Relaxed structures: Im-3 IrSb3(110) on Fm-3m Mg2Si(110)

1 cell of IrSb3(110) on 2 of Mg2Si(110), with [1-11] along [1-1-2]; the film is strained by −3.8% and −3.8% in the plane and +3.3% along its normal. The learned potential PET-MAD placed the film on the substrate, for up to three pairs of terminations. DFT then relaxed up to 6 Å on each side of the interface, with the rest of the substrate held and the rest of the film rigid, and the same atoms of each slab alone.

The strained slab of Im-3 IrSb3(110) alone (16 Ir and 48 Sb atoms), relaxed in r2SCAN+rVV10:
64
Lattice="4.4702 6.3218 0 -4.4702 6.3218 0 0 0 40.32" pbc="T T F"
Ir -0.006 4.227 6.899
Sb 0.662 1.9 7.528
Sb -2.37 4.444 7.702
Sb -0.849 8.622 7.683
Sb 3.534 5.062 8.988
Sb 0.753 5.28 8.999
Sb 2.119 8.742 9.802
Ir -0.141 1.086 9.935
Sb -2.335 6.23 9.996
Ir -0.116 7.498 9.987
Sb 0.671 3.242 11.104
Sb -1.016 9.569 11.186
Sb -2.361 4.329 12.074
Sb 0.668 6.518 12.315
Sb 3.557 6.522 12.305
Ir -0.125 4.282 13.381
Ir -0.126 10.604 13.379
Sb 0.648 8.368 14.446
Sb -0.913 2.052 14.451
Sb 2.108 4.249 14.65
Sb -0.979 5.269 15.662
Sb 0.719 11.58 15.667
Sb -2.36 8.681 16.716
Ir -0.126 1.121 16.771
Sb 2.106 6.207 16.828
Ir -0.128 7.444 16.772
Sb -0.972 3.304 17.875
Sb 0.724 9.618 17.88
Sb 2.112 4.319 18.893
Sb -3.807 6.512 19.091
Sb -0.899 6.518 19.097
Ir -0.126 4.282 20.163
Ir -0.125 10.604 20.165
Sb 0.648 2.046 21.23
Sb -0.913 8.373 21.235
Sb -2.362 4.249 21.434
Sb 3.491 5.269 22.447
Sb 0.719 5.258 22.451
Sb 2.11 8.681 23.5
Ir -0.128 1.122 23.556
Sb -2.364 6.207 23.612
Ir -0.126 7.443 23.556
Sb 0.724 3.296 24.664
Sb -0.972 9.626 24.659
Sb -2.358 4.319 25.677
Sb 0.664 6.512 25.876
Sb 3.571 6.518 25.881
Ir -0.125 4.282 26.949
Ir -0.126 10.604 26.948
Sb -0.913 2.052 28.02
Sb 0.648 8.368 28.014
Sb 2.108 4.235 28.259
Sb -1.008 5.334 29.13
Sb 0.683 11.657 29.215
Ir -0.142 1.165 30.386
Ir -0.112 7.4 30.35
Sb -2.333 8.673 30.357
Sb 2.125 6.125 30.517
Sb -0.942 3.523 31.319
Sb 0.76 9.62 31.307
Sb 2.094 4.183 32.658
Sb -0.863 6.248 32.661
Sb -3.738 6.691 32.772
Ir 0.023 10.686 33.405
